Relaxed structures from a DFT study of these cases:
- a 2-atom Ag cluster on bare TiC(100)
- a single Ag adatom on bare TiC(100)
- a 3-atom Ag cluster on bare TiC(100)
- a 4-atom Ag cluster on bare TiC(100)
- a 5-atom Ag cluster on bare TiC(100)
- a 6-atom Ag cluster on bare TiC(100)

They can include metastable forms and reference structures, such as a clean host or a free molecule. Learned potentials proposed many of the starting structures, and made any amorphous part.

A slab (AgC52Ti52), relaxed in r2SCAN+rVV10 with the first 52 atoms held:
105
Lattice="11.0156 0 0 0 11.0156 0 0 0 25" pbc="T T F"
C 0 0 2
Ti 2.118 0.424 2
C 4.237 0.847 2
Ti 6.355 1.271 2
C 8.474 1.695 2
Ti 10.592 2.118 2
C 1.695 2.542 2
Ti 3.813 2.966 2
C 5.932 3.389 2
Ti 8.05 3.813 2
C 10.168 4.237 2
Ti 1.271 4.66 2
C 3.389 5.084 2
Ti 5.508 5.508 2
C 7.626 5.932 2
Ti 9.745 6.355 2
C 0.847 6.779 2
Ti 2.966 7.202 2
C 5.084 7.626 2
Ti 7.202 8.05 2
C 9.321 8.474 2
Ti 0.424 8.897 2
C 2.542 9.321 2
Ti 4.66 9.745 2
C 6.779 10.168 2
Ti 8.897 10.592 2
Ti 0 0 4.16
C 2.118 0.424 4.16
Ti 4.237 0.847 4.16
C 6.355 1.271 4.16
Ti 8.474 1.695 4.16
C 10.592 2.118 4.16
Ti 1.695 2.542 4.16
C 3.813 2.966 4.16
Ti 5.932 3.389 4.16
C 8.05 3.813 4.16
Ti 10.168 4.237 4.16
C 1.271 4.66 4.16
Ti 3.389 5.084 4.16
C 5.508 5.508 4.16
Ti 7.626 5.932 4.16
C 9.745 6.355 4.16
Ti 0.847 6.779 4.16
C 2.966 7.202 4.16
Ti 5.084 7.626 4.16
C 7.202 8.05 4.16
Ti 9.321 8.474 4.16
C 0.424 8.897 4.16
Ti 2.542 9.321 4.16
C 4.66 9.745 4.16
Ti 6.779 10.168 4.16
C 8.897 10.592 4.16
C 0 0.001 6.321
Ti 2.12 0.424 6.296
C 4.237 0.847 6.319
Ti 6.354 1.27 6.296
C 8.473 1.694 6.321
Ti 10.594 2.112 6.294
C 1.696 2.542 6.32
Ti 3.814 2.964 6.296
C 5.931 3.389 6.32
Ti 8.048 3.81 6.296
C 10.168 4.24 6.328
Ti 1.274 4.658 6.296
C 3.391 5.084 6.32
Ti 5.502 5.506 6.293
C 7.63 5.932 6.327
Ti 9.745 6.355 6.284
C 0.844 6.778 6.328
Ti 2.972 7.204 6.294
C 5.083 7.626 6.32
Ti 7.199 8.052 6.296
C 9.322 8.47 6.328
Ti 0.426 8.9 6.296
C 2.542 9.322 6.32
Ti 4.66 9.746 6.296
C 6.778 10.168 6.32
Ti 8.895 10.598 6.294
Ti 0.004 0.002 8.398
Ti 4.237 0.847 8.398
Ti 8.47 1.693 8.398
Ti 1.7 2.539 8.397
Ti 5.928 3.384 8.397
Ti 10.175 4.204 8.392
Ti 3.391 5.08 8.398
Ti 7.594 5.925 8.392
Ti 0.88 6.786 8.392
Ti 5.082 7.63 8.398
Ti 9.314 8.506 8.392
Ti 2.545 9.326 8.397
Ti 6.774 10.172 8.397
C 2.12 0.425 8.503
C 6.354 1.27 8.503
C 10.592 2.117 8.502
C 3.814 2.964 8.503
C 8.044 3.805 8.505
C 1.279 4.655 8.505
C 5.507 5.507 8.502
C 9.744 6.355 8.516
C 2.967 7.203 8.502
C 7.195 8.055 8.505
C 0.429 8.905 8.505
C 4.659 9.746 8.503
C 8.897 10.593 8.502
Ag 9.743 6.355 10.609

A slab (AgC52Ti52), relaxed in RPBE with the first 52 atoms held:
105
Lattice="11.0156 0 0 0 11.0156 0 0 0 25" pbc="T T F"
C 0 0 2
Ti 2.118 0.424 2
C 4.237 0.847 2
Ti 6.355 1.271 2
C 8.474 1.695 2
Ti 10.592 2.118 2
C 1.695 2.542 2
Ti 3.813 2.966 2
C 5.932 3.389 2
Ti 8.05 3.813 2
C 10.168 4.237 2
Ti 1.271 4.66 2
C 3.389 5.084 2
Ti 5.508 5.508 2
C 7.626 5.932 2
Ti 9.745 6.355 2
C 0.847 6.779 2
Ti 2.966 7.202 2
C 5.084 7.626 2
Ti 7.202 8.05 2
C 9.321 8.474 2
Ti 0.424 8.897 2
C 2.542 9.321 2
Ti 4.66 9.745 2
C 6.779 10.168 2
Ti 8.897 10.592 2
Ti 0 0 4.16
C 2.118 0.424 4.16
Ti 4.237 0.847 4.16
C 6.355 1.271 4.16
Ti 8.474 1.695 4.16
C 10.592 2.118 4.16
Ti 1.695 2.542 4.16
C 3.813 2.966 4.16
Ti 5.932 3.389 4.16
C 8.05 3.813 4.16
Ti 10.168 4.237 4.16
C 1.271 4.66 4.16
Ti 3.389 5.084 4.16
C 5.508 5.508 4.16
Ti 7.626 5.932 4.16
C 9.745 6.355 4.16
Ti 0.847 6.779 4.16
C 2.966 7.202 4.16
Ti 5.084 7.626 4.16
C 7.202 8.05 4.16
Ti 9.321 8.474 4.16
C 0.424 8.897 4.16
Ti 2.542 9.321 4.16
C 4.66 9.745 4.16
Ti 6.779 10.168 4.16
C 8.897 10.592 4.16
C 0 0.001 6.349
Ti 2.12 0.424 6.321
C 4.237 0.847 6.347
Ti 6.354 1.271 6.321
C 8.474 1.693 6.349
Ti 10.594 2.113 6.319
C 1.695 2.542 6.348
Ti 3.813 2.964 6.321
C 5.931 3.389 6.348
Ti 8.048 3.811 6.323
Ti 1.273 4.659 6.323
C 3.391 5.084 6.349
Ti 5.503 5.506 6.319
Ti 9.745 6.355 6.308
Ti 2.971 7.204 6.319
C 5.083 7.626 6.349
Ti 7.2 8.052 6.323
Ti 0.425 8.899 6.323
C 2.543 9.321 6.348
Ti 4.66 9.746 6.321
C 6.778 10.169 6.348
Ti 8.896 10.597 6.319
C 10.168 4.241 6.358
C 7.631 5.932 6.358
C 0.843 6.778 6.358
C 9.322 8.469 6.358
Ti 1.699 2.539 8.45
Ti 5.928 3.385 8.45
Ti 2.545 9.325 8.45
Ti 6.774 10.171 8.45
Ti 0.004 0.002 8.451
Ti 4.237 0.847 8.452
Ti 8.47 1.693 8.451
Ti 10.174 4.207 8.45
Ti 3.391 5.08 8.451
Ti 7.596 5.926 8.45
Ti 0.877 6.785 8.45
Ti 5.083 7.63 8.451
Ti 9.315 8.504 8.45
C 2.12 0.425 8.576
C 6.353 1.27 8.576
C 10.593 2.117 8.576
C 3.814 2.964 8.576
C 8.044 3.804 8.574
C 1.281 4.654 8.574
C 5.507 5.507 8.576
C 9.745 6.355 8.616
C 2.967 7.203 8.576
C 7.193 8.056 8.574
C 0.43 8.907 8.574
C 4.659 9.746 8.576
C 8.896 10.593 8.576
Ag 9.743 6.351 10.766

A slab (AgC52Ti52), relaxed in PBEsol with the first 52 atoms held:
105
Lattice="11.0156 0 0 0 11.0156 0 0 0 25" pbc="T T F"
C 0 0 2
Ti 2.118 0.424 2
C 4.237 0.847 2
Ti 6.355 1.271 2
C 8.474 1.695 2
Ti 10.592 2.118 2
C 1.695 2.542 2
Ti 3.813 2.966 2
C 5.932 3.389 2
Ti 8.05 3.813 2
C 10.168 4.237 2
Ti 1.271 4.66 2
C 3.389 5.084 2
Ti 5.508 5.508 2
C 7.626 5.932 2
Ti 9.745 6.355 2
C 0.847 6.779 2
Ti 2.966 7.202 2
C 5.084 7.626 2
Ti 7.202 8.05 2
C 9.321 8.474 2
Ti 0.424 8.897 2
C 2.542 9.321 2
Ti 4.66 9.745 2
C 6.779 10.168 2
Ti 8.897 10.592 2
Ti 0 0 4.16
C 2.118 0.424 4.16
Ti 4.237 0.847 4.16
C 6.355 1.271 4.16
Ti 8.474 1.695 4.16
C 10.592 2.118 4.16
Ti 1.695 2.542 4.16
C 3.813 2.966 4.16
Ti 5.932 3.389 4.16
C 8.05 3.813 4.16
Ti 10.168 4.237 4.16
C 1.271 4.66 4.16
Ti 3.389 5.084 4.16
C 5.508 5.508 4.16
Ti 7.626 5.932 4.16
C 9.745 6.355 4.16
Ti 0.847 6.779 4.16
C 2.966 7.202 4.16
Ti 5.084 7.626 4.16
C 7.202 8.05 4.16
Ti 9.321 8.474 4.16
C 0.424 8.897 4.16
Ti 2.542 9.321 4.16
C 4.66 9.745 4.16
Ti 6.779 10.168 4.16
C 8.897 10.592 4.16
C 0 0.001 6.295
Ti 2.12 0.424 6.273
C 4.237 0.847 6.293
Ti 6.354 1.271 6.273
C 8.473 1.694 6.295
Ti 10.594 2.113 6.271
C 1.696 2.542 6.294
Ti 3.813 2.964 6.273
C 5.931 3.389 6.294
Ti 8.047 3.81 6.274
C 10.168 4.24 6.303
Ti 1.274 4.658 6.273
C 3.39 5.084 6.295
Ti 5.502 5.506 6.271
C 7.629 5.932 6.302
Ti 9.745 6.355 6.267
C 0.845 6.778 6.303
Ti 2.971 7.204 6.271
C 5.083 7.627 6.295
Ti 7.199 8.053 6.274
C 9.321 8.471 6.302
Ti 0.426 8.9 6.274
C 2.542 9.322 6.294
Ti 4.66 9.746 6.273
C 6.778 10.169 6.294
Ti 8.896 10.598 6.271
Ti 0.004 0.002 8.353
Ti 4.237 0.847 8.353
Ti 8.47 1.693 8.353
Ti 1.7 2.538 8.352
Ti 5.928 3.384 8.352
Ti 10.175 4.204 8.351
Ti 3.391 5.08 8.353
Ti 7.593 5.925 8.351
Ti 0.88 6.785 8.351
Ti 5.082 7.63 8.353
Ti 9.314 8.507 8.351
Ti 2.546 9.326 8.352
Ti 6.774 10.172 8.352
C 2.12 0.425 8.465
C 6.353 1.27 8.465
C 10.593 2.116 8.463
C 3.814 2.964 8.465
C 8.044 3.804 8.467
C 1.28 4.655 8.467
C 5.506 5.507 8.463
C 9.745 6.355 8.465
C 2.968 7.203 8.463
C 7.194 8.056 8.467
C 0.429 8.906 8.467
C 4.659 9.746 8.465
C 8.896 10.594 8.463
Ag 9.745 6.356 10.529

A slab (Ag2C52Ti52, net moment 1 μB), relaxed in r2SCAN+rVV10 with the first 52 atoms held:
106
Lattice="11.0156 0 0 0 11.0156 0 0 0 25" pbc="T T F"
C 0 0 2
Ti 2.118 0.424 2
C 4.237 0.847 2
Ti 6.355 1.271 2
C 8.474 1.695 2
Ti 10.592 2.118 2
C 1.695 2.542 2
Ti 3.813 2.966 2
C 5.932 3.389 2
Ti 8.05 3.813 2
C 10.168 4.237 2
Ti 1.271 4.66 2
C 3.389 5.084 2
Ti 5.508 5.508 2
C 7.626 5.932 2
Ti 9.745 6.355 2
C 0.847 6.779 2
Ti 2.966 7.202 2
C 5.084 7.626 2
Ti 7.202 8.05 2
C 9.321 8.474 2
Ti 0.424 8.897 2
C 2.542 9.321 2
Ti 4.66 9.745 2
C 6.779 10.168 2
Ti 8.897 10.592 2
Ti 0 0 4.16
C 2.118 0.424 4.16
Ti 4.237 0.847 4.16
C 6.355 1.271 4.16
Ti 8.474 1.695 4.16
C 10.592 2.118 4.16
Ti 1.695 2.542 4.16
C 3.813 2.966 4.16
Ti 5.932 3.389 4.16
C 8.05 3.813 4.16
Ti 10.168 4.237 4.16
C 1.271 4.66 4.16
Ti 3.389 5.084 4.16
C 5.508 5.508 4.16
Ti 7.626 5.932 4.16
C 9.745 6.355 4.16
Ti 0.847 6.779 4.16
C 2.966 7.202 4.16
Ti 5.084 7.626 4.16
C 7.202 8.05 4.16
Ti 9.321 8.474 4.16
C 0.424 8.897 4.16
Ti 2.542 9.321 4.16
C 4.66 9.745 4.16
Ti 6.779 10.168 4.16
C 8.897 10.592 4.16
C 0.001 0 6.324
Ti 2.122 0.427 6.293
C 4.237 0.848 6.318
Ti 6.354 1.272 6.295
C 8.473 1.693 6.319
Ti 10.592 2.118 6.292
C 1.696 2.543 6.319
Ti 3.815 2.965 6.295
C 5.931 3.388 6.318
Ti 8.047 3.81 6.293
C 10.168 4.237 6.324
Ti 1.275 4.656 6.294
C 3.39 5.084 6.319
Ti 5.505 5.506 6.293
C 7.626 5.93 6.323
Ti 9.744 6.355 6.299
C 0.845 6.781 6.334
Ti 2.971 7.201 6.295
C 5.084 7.626 6.32
Ti 7.197 8.051 6.295
C 9.323 8.472 6.334
Ti 0.424 8.897 6.299
C 2.542 9.322 6.323
Ti 4.663 9.747 6.293
C 6.778 10.169 6.319
Ti 8.894 10.597 6.295
Ti 0.003 0.025 8.39
Ti 4.239 0.852 8.397
Ti 8.468 1.694 8.397
Ti 1.7 2.542 8.397
Ti 5.929 3.385 8.397
Ti 10.166 4.212 8.39
Ti 3.396 5.079 8.397
Ti 7.602 5.919 8.39
Ti 0.881 6.756 8.404
Ti 5.084 7.626 8.397
Ti 9.287 8.496 8.404
Ti 2.567 9.334 8.39
Ti 6.772 10.174 8.397
C 2.126 0.434 8.503
C 6.353 1.271 8.502
C 10.592 2.118 8.5
C 3.815 2.966 8.502
C 8.043 3.803 8.503
C 1.277 4.657 8.502
C 5.505 5.505 8.501
C 9.726 6.326 8.505
C 2.972 7.2 8.502
C 7.196 8.053 8.502
C 0.443 8.926 8.505
C 4.663 9.748 8.501
C 8.892 10.595 8.502
Ag 9.842 6.51 10.657
Ag 0.321 8.746 10.657

A slab (Ag2C52Ti52, net moment 0.8 μB), relaxed in r2SCAN+rVV10 with the first 52 atoms held:
106
Lattice="11.0156 0 0 0 11.0156 0 0 0 25" pbc="T T F"
C 0 0 2
Ti 2.118 0.424 2
C 4.237 0.847 2
Ti 6.355 1.271 2
C 8.474 1.695 2
Ti 10.592 2.118 2
C 1.695 2.542 2
Ti 3.813 2.966 2
C 5.932 3.389 2
Ti 8.05 3.813 2
C 10.168 4.237 2
Ti 1.271 4.66 2
C 3.389 5.084 2
Ti 5.508 5.508 2
C 7.626 5.932 2
Ti 9.745 6.355 2
C 0.847 6.779 2
Ti 2.966 7.202 2
C 5.084 7.626 2
Ti 7.202 8.05 2
C 9.321 8.474 2
Ti 0.424 8.897 2
C 2.542 9.321 2
Ti 4.66 9.745 2
C 6.779 10.168 2
Ti 8.897 10.592 2
Ti 0 0 4.16
C 2.118 0.424 4.16
Ti 4.237 0.847 4.16
C 6.355 1.271 4.16
Ti 8.474 1.695 4.16
C 10.592 2.118 4.16
Ti 1.695 2.542 4.16
C 3.813 2.966 4.16
Ti 5.932 3.389 4.16
C 8.05 3.813 4.16
Ti 10.168 4.237 4.16
C 1.271 4.66 4.16
Ti 3.389 5.084 4.16
C 5.508 5.508 4.16
Ti 7.626 5.932 4.16
C 9.745 6.355 4.16
Ti 0.847 6.779 4.16
C 2.966 7.202 4.16
Ti 5.084 7.626 4.16
C 7.202 8.05 4.16
Ti 9.321 8.474 4.16
C 0.424 8.897 4.16
Ti 2.542 9.321 4.16
C 4.66 9.745 4.16
Ti 6.779 10.168 4.16
C 8.897 10.592 4.16
Ti 2.123 0.423 6.294
C 4.234 0.846 6.317
Ti 6.352 1.27 6.295
C 8.474 1.695 6.312
Ti 10.595 2.119 6.295
C 1.698 2.543 6.317
Ti 3.808 2.966 6.294
C 5.934 3.392 6.325
Ti 8.049 3.818 6.29
C 10.165 4.239 6.326
Ti 1.275 4.663 6.294
C 3.388 5.085 6.319
Ti 5.506 5.508 6.298
C 7.627 5.928 6.329
Ti 9.745 6.355 6.298
C 0.848 6.779 6.32
Ti 2.966 7.202 6.296
C 5.084 7.625 6.32
Ti 7.202 8.05 6.298
C 9.32 8.477 6.329
Ti 0.425 8.896 6.298
C 2.543 9.32 6.319
Ti 4.657 9.742 6.294
C 6.782 10.166 6.326
Ti 8.899 10.587 6.29
C 11.013 11.013 6.325
Ti 4.235 0.847 8.394
Ti 8.474 1.695 8.369
Ti 1.696 2.542 8.394
Ti 5.906 3.391 8.397
Ti 10.191 4.246 8.398
Ti 3.388 5.086 8.399
Ti 7.621 5.946 8.405
Ti 0.852 6.781 8.398
Ti 5.08 7.624 8.398
Ti 9.326 8.459 8.405
Ti 2.544 9.319 8.399
Ti 6.756 10.159 8.398
Ti 0.025 11.014 8.397
C 2.118 0.421 8.501
C 6.335 1.267 8.48
C 10.612 2.123 8.48
C 3.814 2.968 8.501
C 1.272 4.663 8.502
C 5.501 5.51 8.504
C 9.75 6.359 8.508
C 2.966 7.202 8.503
C 7.197 8.046 8.508
C 0.431 8.895 8.504
C 4.659 9.742 8.502
C 8.047 3.829 8.553
C 8.901 10.576 8.553
Ag 8.749 0.323 10.673
Ag 8.194 3.065 10.673

A slab (Ag2C52Ti52, net moment 0.8 μB), relaxed in r2SCAN+rVV10 with the first 52 atoms held:
106
Lattice="11.0156 0 0 0 11.0156 0 0 0 25" pbc="T T F"
C 0 0 2
Ti 2.118 0.424 2
C 4.237 0.847 2
Ti 6.355 1.271 2
C 8.474 1.695 2
Ti 10.592 2.118 2
C 1.695 2.542 2
Ti 3.813 2.966 2
C 5.932 3.389 2
Ti 8.05 3.813 2
C 10.168 4.237 2
Ti 1.271 4.66 2
C 3.389 5.084 2
Ti 5.508 5.508 2
C 7.626 5.932 2
Ti 9.745 6.355 2
C 0.847 6.779 2
Ti 2.966 7.202 2
C 5.084 7.626 2
Ti 7.202 8.05 2
C 9.321 8.474 2
Ti 0.424 8.897 2
C 2.542 9.321 2
Ti 4.66 9.745 2
C 6.779 10.168 2
Ti 8.897 10.592 2
Ti 0 0 4.16
C 2.118 0.424 4.16
Ti 4.237 0.847 4.16
C 6.355 1.271 4.16
Ti 8.474 1.695 4.16
C 10.592 2.118 4.16
Ti 1.695 2.542 4.16
C 3.813 2.966 4.16
Ti 5.932 3.389 4.16
C 8.05 3.813 4.16
Ti 10.168 4.237 4.16
C 1.271 4.66 4.16
Ti 3.389 5.084 4.16
C 5.508 5.508 4.16
Ti 7.626 5.932 4.16
C 9.745 6.355 4.16
Ti 0.847 6.779 4.16
C 2.966 7.202 4.16
Ti 5.084 7.626 4.16
C 7.202 8.05 4.16
Ti 9.321 8.474 4.16
C 0.424 8.897 4.16
Ti 2.542 9.321 4.16
C 4.66 9.745 4.16
Ti 6.779 10.168 4.16
C 8.897 10.592 4.16
Ti 2.121 0.42 6.294
C 4.237 0.847 6.319
Ti 6.355 1.27 6.298
C 8.471 1.697 6.325
Ti 10.593 2.116 6.296
C 1.697 2.545 6.326
Ti 3.813 2.965 6.299
C 5.935 3.39 6.328
Ti 8.045 3.812 6.291
C 10.168 4.237 6.311
Ti 1.275 4.662 6.291
C 3.386 5.083 6.328
Ti 5.508 5.508 6.298
C 7.624 5.928 6.326
Ti 9.744 6.357 6.296
C 0.85 6.776 6.325
Ti 2.966 7.204 6.298
C 5.083 7.627 6.319
Ti 7.2 8.053 6.294
C 9.32 8.476 6.317
Ti 0.424 8.902 6.294
C 2.542 9.322 6.319
Ti 4.66 9.745 6.296
C 6.779 10.167 6.319
Ti 8.897 10.587 6.294
C 0.001 11.013 6.317
Ti 0 -0.001 8.394
Ti 4.239 0.843 8.398
Ti 8.472 1.67 8.397
Ti 1.704 2.52 8.398
Ti 5.918 3.385 8.405
Ti 10.168 4.237 8.37
Ti 3.403 5.089 8.405
Ti 7.617 5.954 8.398
Ti 0.849 6.804 8.397
Ti 5.082 7.631 8.398
Ti 9.321 8.474 8.394
Ti 2.544 9.323 8.398
Ti 6.777 10.166 8.398
C 2.12 0.422 8.502
C 6.352 1.264 8.504
C 10.596 2.099 8.481
C 3.816 2.96 8.508
C 5.504 5.513 8.508
C 9.74 6.375 8.481
C 2.968 7.21 8.504
C 7.2 8.051 8.502
C 0.426 8.897 8.501
C 4.66 9.745 8.503
C 8.895 10.593 8.501
C 8.034 3.81 8.553
C 1.287 4.664 8.553
Ag 8.806 3.963 10.679
Ag 0.516 4.513 10.679

A slab (Ag2C52Ti52), relaxed in r2SCAN+rVV10 with the first 52 atoms held:
106
Lattice="11.0156 0 0 0 11.0156 0 0 0 25" pbc="T T F"
C 0 0 2
Ti 2.118 0.424 2
C 4.237 0.847 2
Ti 6.355 1.271 2
C 8.474 1.695 2
Ti 10.592 2.118 2
C 1.695 2.542 2
Ti 3.813 2.966 2
C 5.932 3.389 2
Ti 8.05 3.813 2
C 10.168 4.237 2
Ti 1.271 4.66 2
C 3.389 5.084 2
Ti 5.508 5.508 2
C 7.626 5.932 2
Ti 9.745 6.355 2
C 0.847 6.779 2
Ti 2.966 7.202 2
C 5.084 7.626 2
Ti 7.202 8.05 2
C 9.321 8.474 2
Ti 0.424 8.897 2
C 2.542 9.321 2
Ti 4.66 9.745 2
C 6.779 10.168 2
Ti 8.897 10.592 2
Ti 0 0 4.16
C 2.118 0.424 4.16
Ti 4.237 0.847 4.16
C 6.355 1.271 4.16
Ti 8.474 1.695 4.16
C 10.592 2.118 4.16
Ti 1.695 2.542 4.16
C 3.813 2.966 4.16
Ti 5.932 3.389 4.16
C 8.05 3.813 4.16
Ti 10.168 4.237 4.16
C 1.271 4.66 4.16
Ti 3.389 5.084 4.16
C 5.508 5.508 4.16
Ti 7.626 5.932 4.16
C 9.745 6.355 4.16
Ti 0.847 6.779 4.16
C 2.966 7.202 4.16
Ti 5.084 7.626 4.16
C 7.202 8.05 4.16
Ti 9.321 8.474 4.16
C 0.424 8.897 4.16
Ti 2.542 9.321 4.16
C 4.66 9.745 4.16
Ti 6.779 10.168 4.16
C 8.897 10.592 4.16
C 0.001 0 6.319
Ti 2.116 0.423 6.296
C 4.236 0.847 6.323
Ti 6.355 1.271 6.304
C 8.475 1.695 6.323
Ti 10.594 2.119 6.296
C 1.694 2.542 6.319
Ti 3.812 2.966 6.298
C 5.931 3.39 6.322
Ti 8.051 3.814 6.298
C 10.169 4.237 6.319
Ti 1.271 4.661 6.297
C 3.389 5.084 6.319
Ti 5.507 5.51 6.296
C 7.627 5.932 6.319
Ti 9.745 6.356 6.297
C 0.847 6.779 6.318
Ti 2.965 7.202 6.297
C 5.084 7.625 6.319
Ti 7.203 8.048 6.296
C 9.322 8.473 6.319
Ti 0.424 8.897 6.297
C 2.542 9.32 6.319
Ti 4.66 9.743 6.299
C 6.779 10.168 6.323
Ti 8.898 10.591 6.298
Ti 4.219 0.844 8.403
Ti 8.491 1.699 8.402
Ti 1.694 2.544 8.399
Ti 5.928 3.406 8.401
Ti 10.169 4.24 8.399
Ti 3.387 5.085 8.399
Ti 7.628 5.933 8.399
Ti 0.847 6.779 8.399
Ti 5.082 7.625 8.399
Ti 9.324 8.473 8.399
Ti 2.541 9.318 8.399
Ti 6.782 10.15 8.404
Ti 0.001 11.013 8.399
C 2.117 0.423 8.5
C 6.355 1.274 8.48
C 10.593 2.119 8.5
C 3.808 2.97 8.5
C 8.054 3.819 8.5
C 1.27 4.662 8.501
C 5.507 5.509 8.5
C 9.746 6.356 8.501
C 2.965 7.202 8.501
C 7.203 8.049 8.5
C 0.424 8.896 8.501
C 4.656 9.739 8.499
C 8.903 10.588 8.499
Ag 6.362 1.229 10.634
Ag 6.385 1.104 13.18

A slab (Ag2C52Ti52, net moment 0.7 μB), relaxed in RPBE with the first 52 atoms held:
106
Lattice="11.0156 0 0 0 11.0156 0 0 0 25" pbc="T T F"
C 0 0 2
Ti 2.118 0.424 2
C 4.237 0.847 2
Ti 6.355 1.271 2
C 8.474 1.695 2
Ti 10.592 2.118 2
C 1.695 2.542 2
Ti 3.813 2.966 2
C 5.932 3.389 2
Ti 8.05 3.813 2
C 10.168 4.237 2
Ti 1.271 4.66 2
C 3.389 5.084 2
Ti 5.508 5.508 2
C 7.626 5.932 2
Ti 9.745 6.355 2
C 0.847 6.779 2
Ti 2.966 7.202 2
C 5.084 7.626 2
Ti 7.202 8.05 2
C 9.321 8.474 2
Ti 0.424 8.897 2
C 2.542 9.321 2
Ti 4.66 9.745 2
C 6.779 10.168 2
Ti 8.897 10.592 2
Ti 0 0 4.16
C 2.118 0.424 4.16
Ti 4.237 0.847 4.16
C 6.355 1.271 4.16
Ti 8.474 1.695 4.16
C 10.592 2.118 4.16
Ti 1.695 2.542 4.16
C 3.813 2.966 4.16
Ti 5.932 3.389 4.16
C 8.05 3.813 4.16
Ti 10.168 4.237 4.16
C 1.271 4.66 4.16
Ti 3.389 5.084 4.16
C 5.508 5.508 4.16
Ti 7.626 5.932 4.16
C 9.745 6.355 4.16
Ti 0.847 6.779 4.16
C 2.966 7.202 4.16
Ti 5.084 7.626 4.16
C 7.202 8.05 4.16
Ti 9.321 8.474 4.16
C 0.424 8.897 4.16
Ti 2.542 9.321 4.16
C 4.66 9.745 4.16
Ti 6.779 10.168 4.16
C 8.897 10.592 4.16
Ti 2.121 0.426 6.319
C 4.237 0.848 6.346
Ti 6.354 1.272 6.32
C 8.473 1.693 6.347
Ti 10.592 2.118 6.318
C 1.695 2.544 6.347
Ti 3.814 2.965 6.32
C 5.931 3.388 6.346
Ti 8.047 3.811 6.319
Ti 1.274 4.657 6.322
C 3.39 5.084 6.348
Ti 5.506 5.506 6.319
Ti 9.744 6.356 6.325
Ti 2.969 7.201 6.322
C 5.084 7.626 6.348
Ti 7.199 8.051 6.322
Ti 0.424 8.897 6.325
Ti 4.662 9.746 6.319
C 6.778 10.168 6.348
Ti 8.894 10.595 6.322
C 0.001 0 6.352
C 10.168 4.237 6.352
C 7.627 5.931 6.351
C 0.844 6.782 6.368
C 9.324 8.471 6.368
C 2.542 9.322 6.351
Ti 0.003 0.023 8.445
Ti 4.239 0.851 8.45
Ti 8.468 1.694 8.449
Ti 1.7 2.542 8.449
Ti 5.929 3.386 8.45
Ti 10.166 4.214 8.445
Ti 3.395 5.079 8.45
Ti 7.603 5.92 8.445
Ti 2.565 9.333 8.445
Ti 6.773 10.173 8.45
Ti 0.875 6.76 8.471
Ti 5.084 7.626 8.45
Ti 9.293 8.493 8.471
C 2.127 0.435 8.572
C 6.353 1.271 8.574
C 10.592 2.118 8.572
C 3.815 2.966 8.574
C 8.041 3.802 8.572
C 1.278 4.655 8.573
C 5.505 5.504 8.574
C 9.726 6.327 8.59
C 2.974 7.199 8.573
C 7.194 8.053 8.573
C 0.442 8.925 8.59
C 4.663 9.748 8.574
C 8.89 10.598 8.573
Ag 9.825 6.483 10.817
Ag 0.339 8.771 10.816

A slab (Ag2C52Ti52, net moment 0.6 μB), relaxed in PBEsol with the first 52 atoms held:
106
Lattice="11.0156 0 0 0 11.0156 0 0 0 25" pbc="T T F"
C 0 0 2
Ti 2.118 0.424 2
C 4.237 0.847 2
Ti 6.355 1.271 2
C 8.474 1.695 2
Ti 10.592 2.118 2
C 1.695 2.542 2
Ti 3.813 2.966 2
C 5.932 3.389 2
Ti 8.05 3.813 2
C 10.168 4.237 2
Ti 1.271 4.66 2
C 3.389 5.084 2
Ti 5.508 5.508 2
C 7.626 5.932 2
Ti 9.745 6.355 2
C 0.847 6.779 2
Ti 2.966 7.202 2
C 5.084 7.626 2
Ti 7.202 8.05 2
C 9.321 8.474 2
Ti 0.424 8.897 2
C 2.542 9.321 2
Ti 4.66 9.745 2
C 6.779 10.168 2
Ti 8.897 10.592 2
Ti 0 0 4.16
C 2.118 0.424 4.16
Ti 4.237 0.847 4.16
C 6.355 1.271 4.16
Ti 8.474 1.695 4.16
C 10.592 2.118 4.16
Ti 1.695 2.542 4.16
C 3.813 2.966 4.16
Ti 5.932 3.389 4.16
C 8.05 3.813 4.16
Ti 10.168 4.237 4.16
C 1.271 4.66 4.16
Ti 3.389 5.084 4.16
C 5.508 5.508 4.16
Ti 7.626 5.932 4.16
C 9.745 6.355 4.16
Ti 0.847 6.779 4.16
C 2.966 7.202 4.16
Ti 5.084 7.626 4.16
C 7.202 8.05 4.16
Ti 9.321 8.474 4.16
C 0.424 8.897 4.16
Ti 2.542 9.321 4.16
C 4.66 9.745 4.16
Ti 6.779 10.168 4.16
C 8.897 10.592 4.16
C 0.001 0.001 6.297
Ti 2.122 0.427 6.271
C 4.237 0.848 6.292
Ti 6.354 1.272 6.272
C 8.473 1.693 6.293
Ti 10.592 2.118 6.27
C 1.696 2.544 6.293
Ti 3.814 2.965 6.272
C 5.931 3.388 6.292
Ti 8.046 3.81 6.271
C 10.168 4.235 6.297
Ti 1.275 4.656 6.273
C 3.39 5.084 6.294
Ti 5.505 5.505 6.271
C 7.625 5.93 6.297
Ti 9.744 6.355 6.279
C 0.846 6.78 6.311
Ti 2.971 7.201 6.273
C 5.084 7.626 6.295
Ti 7.197 8.051 6.273
C 9.323 8.472 6.311
Ti 0.424 8.897 6.279
C 2.543 9.322 6.297
Ti 4.663 9.747 6.271
C 6.778 10.169 6.294
Ti 8.894 10.596 6.273
Ti 0.003 0.025 8.347
Ti 10.165 4.211 8.347
Ti 7.601 5.918 8.347
Ti 2.567 9.334 8.347
Ti 4.24 0.852 8.352
Ti 8.468 1.694 8.352
Ti 1.7 2.542 8.352
Ti 5.928 3.385 8.352
Ti 3.396 5.078 8.352
Ti 0.881 6.756 8.367
Ti 5.084 7.626 8.353
Ti 9.287 8.496 8.367
Ti 6.773 10.174 8.352
C 2.127 0.435 8.464
C 6.353 1.271 8.463
C 10.592 2.118 8.461
C 3.815 2.966 8.463
C 8.041 3.802 8.464
C 1.277 4.655 8.464
C 5.504 5.504 8.463
C 9.722 6.32 8.459
C 2.974 7.2 8.464
C 7.194 8.052 8.464
C 0.447 8.932 8.459
C 4.664 9.748 8.463
C 8.891 10.597 8.464
Ag 9.85 6.519 10.579
Ag 0.316 8.736 10.578
